Relaxed crystal structures

NaMoO3 (Im-3), relaxed in r2SCAN:
{"group": "Im-3", "cell": {"a": 7.684}, "sites": [["Na", "2a", 0, 0, 0], ["Na", "6b", 0, 0.5, 0.5], ["Mo", "8c", 0.25, 0.25, 0.25], ["O", "24g", 0, 0.2261, 0.2718]]}

Na3BaMo4O12 (Im-3), relaxed in r2SCAN:
{"group": "Im-3", "cell": {"a": 7.804}, "sites": [["Ba", "2a", 0, 0, 0], ["Na", "6b", 0, 0.5, 0.5], ["Mo", "8c", 0.25, 0.25, 0.25], ["O", "24g", 0, 0.2335, 0.267]]}

Na3SrNb4O12 (Im-3), relaxed in r2SCAN:
{"group": "Im-3", "cell": {"a": 7.85}, "sites": [["Sr", "2a", 0, 0, 0], ["Na", "6b", 0, 0.5, 0.5], ["Nb", "8c", 0.25, 0.25, 0.25], ["O", "24g", 0, 0.2133, 0.2773]]}

Na3LaMo4O12 (Im-3), relaxed in r2SCAN:
{"group": "Im-3", "cell": {"a": 7.763}, "sites": [["La", "2a", 0, 0, 0], ["Na", "6b", 0, 0.5, 0.5], ["Mo", "8c", 0.25, 0.25, 0.25], ["O", "24g", 0, 0.2163, 0.2721]]}

Sr3LaTi4O12 (Im-3), relaxed in r2SCAN:
{"group": "Im-3", "cell": {"a": 7.829}, "sites": [["La", "2a", 0, 0, 0], ["Sr", "6b", 0, 0.5, 0.5], ["Ti", "8c", 0.25, 0.25, 0.25], ["O", "24g", 0, 0.2412, 0.2527]]}

Na3PbNb4O12 (Im-3), relaxed in r2SCAN:
{"group": "Im-3", "cell": {"a": 7.869}, "sites": [["Pb", "2a", 0, 0, 0], ["Na", "6b", 0, 0.5, 0.5], ["Nb", "8c", 0.25, 0.25, 0.25], ["O", "24g", 0, 0.2158, 0.2781]]}

Na3SrTa4O12 (Im-3), relaxed in r2SCAN:
{"group": "Im-3", "cell": {"a": 7.848}, "sites": [["Sr", "2a", 0, 0, 0], ["Na", "6b", 0, 0.5, 0.5], ["Ta", "8c", 0.25, 0.25, 0.25], ["O", "24g", 0, 0.2147, 0.2765]]}

Na3SrNb4O12 (P42mc), relaxed in r2SCAN:
{"group": "P4_2mc", "cell": {"a": 7.863, "c": 7.862}, "sites": [["Sr", "2a", 0, 0, 0.0131], ["Na", "2b", 0.5, 0.5, 0.987], ["Na", "2c", 0, 0.5, 0.0052], ["Na", "2c", 0, 0.5, 0.5004], ["Nb", "8f", 0.2535, 0.253, 0.25], ["O", "4d", 0.2743, 0, 0.2141], ["O", "4d", 0.2162, 0, 0.7727], ["O", "4e", 0.2223, 0.5, 0.2843], ["O", "4e", 0.2847, 0.5, 0.7205], ["O", "8f", 0.2163, 0.278, -0.0017]]}

Na3SrNb4O12 (R-3c), relaxed in r2SCAN:
{"group": "R-3c", "cell": {"a": 11.157, "c": 13.686}, "sites": [["Na", "18e", 0.4999, 0, 0.25], ["Sr", "6a", 0, 0, 0.25], ["Nb", "6b", 0, 0, 0], ["Nb", "18d", 0.5, 0, 0], ["O", "18e", 0.2257, 0, 0.25], ["O", "18e", 0.7274, 0, 0.25], ["O", "36f", 0.0565, 0.1643, 0.9144]]}
